Relaxed surfaces of SrGe2Mn2Al2Co2 (P4mm)

Miller indices refer to the conventional cell with roughly a = 4.1 Å, c = 8.8 Å. A slab's termination, or an adsorbate's site, needn't be the most stable one. Unless it was free, the lattice is the bulk crystal's, which may come from another functional.

A (001) slab (8 Al, 8 Co, 8 Ge, 8 Mn and 4 Sr atoms), relaxed in r2SCAN with the first 18 atoms held:
36
Lattice="5.739 0 0 0 5.739 0 0 0 33.0183" pbc="T T F"
Al 0 0 12.448
Al 2.869 0 12.362
Al 0 2.869 12.362
Al 2.869 2.869 12.448
Co 1.435 1.435 13.817
Co 4.304 1.435 13.817
Co 1.435 4.304 13.817
Co 4.304 4.304 13.817
Ge 2.869 0 15.064
Ge 0 2.869 15.064
Sr 0 0 16.509
Sr 2.869 2.869 16.509
Ge 2.869 0 17.961
Ge 0 2.869 17.961
Mn 1.435 1.435 19.442
Mn 4.304 1.435 19.442
Mn 1.435 4.304 19.442
Mn 4.304 4.304 19.442
Sr 0 0 7.94
Ge 2.869 0 9.132
Ge 0 2.869 9.132
Mn 1.453 1.453 10.641
Mn 4.286 1.453 10.64
Mn 1.453 4.286 10.64
Mn 4.286 4.286 10.641
Al 0 0 21.235
Al 2.869 0 21.182
Al 0 2.869 21.182
Al 2.869 2.869 21.276
Co 1.418 1.418 22.623
Co 4.322 1.417 22.624
Co 1.417 4.322 22.624
Co 4.321 4.321 22.623
Ge 2.869 0 23.885
Ge 0 2.869 23.885
Sr 2.869 2.869 25.042

A (001) slab (4 Al, 4 Co, 4 Ge, 4 Mn and 2 Sr atoms), relaxed in r2SCAN with the first 7 atoms held:
18
Lattice="4.0581 0 0 0 4.0581 0 0 0 31.566" pbc="T T F"
Co 2.029 0 12.365
Co 0 2.029 12.365
Ge 2.029 2.029 13.612
Sr 0 0 15.057
Ge 2.029 2.029 16.509
Mn 2.029 0 17.99
Mn 0 2.029 17.99
Ge 2.029 2.029 7.793
Mn 2.029 0 9.18
Mn 0 2.029 9.18
Al 2.029 2.029 10.894
Al 0 0 10.996
Al 2.029 2.029 19.737
Al 0 0 19.792
Co 2.029 0 21.152
Co 0 2.029 21.152
Ge 2.029 2.029 22.469
Sr 0 0 23.678
